Relaxed point defects in CdAs2 (I4122)

Each is one defect in a periodic cell, named by the atoms that it adds and removes. Nearby atoms may have rearranged, and its site needn't be the most stable one. Unless it was free, the lattice is the bulk crystal's, which may come from another functional.

One interstitial H atom (As32Cd16H, charge +1), relaxed in r2SCAN+rVV10:
49
Lattice="-7.9808 7.9808 0 -7.9808 -7.9808 0 -7.9808 0 9.3812" pbc="T T T"
Cd -7.97 -0.025 0.009
Cd -0.026 -0.002 0.015
As -12.58 1.792 0.389
As -11.483 -2.061 0.618
As -3.487 -1.965 0.552
As -4.468 1.971 0.606
Cd -8.029 -4.03 1.206
Cd -7.951 3.978 1.189
H -11.694 2.555 1.403
As -9.974 -0.504 1.749
As -13.98 0.407 1.815
As -5.973 0.449 1.775
As -9.96 7.497 1.793
Cd -11.959 -4.051 2.383
Cd -12.281 4.524 2.536
As -8.46 -2.003 2.941
As -15.504 1.952 2.929
As -7.493 1.975 2.941
As -8.465 5.948 2.945
Cd -11.929 -0.018 3.534
Cd -3.982 0.001 3.551
As -13.957 -4.487 4.126
As -9.966 -3.518 4.118
As -9.978 4.404 4.078
As -14.015 3.447 4.16
Cd -15.923 -0.067 4.702
Cd -8.018 0.009 4.69
As -12.45 -6.001 5.305
As -11.494 -2.011 5.297
As -12.435 1.976 5.269
As -11.455 5.954 5.288
Cd -15.979 -4.01 5.858
Cd -16.021 3.95 5.913
As -13.946 0.462 6.449
As -6.009 0.487 6.448
As -17.917 -0.495 6.458
As -9.96 -0.508 6.472
Cd -11.94 -4.012 7.047
Cd -11.969 3.958 7.039
As -16.422 -2.024 7.635
As -15.474 1.968 7.637
As -15.477 -5.966 7.669
As -16.437 5.96 7.658
Cd -20.056 -0.34 8.081
Cd -11.944 0.052 8.192
As -13.952 -4.418 8.837
As -17.94 -3.55 8.788
As -13.952 3.487 8.807
As -17.947 4.438 8.83
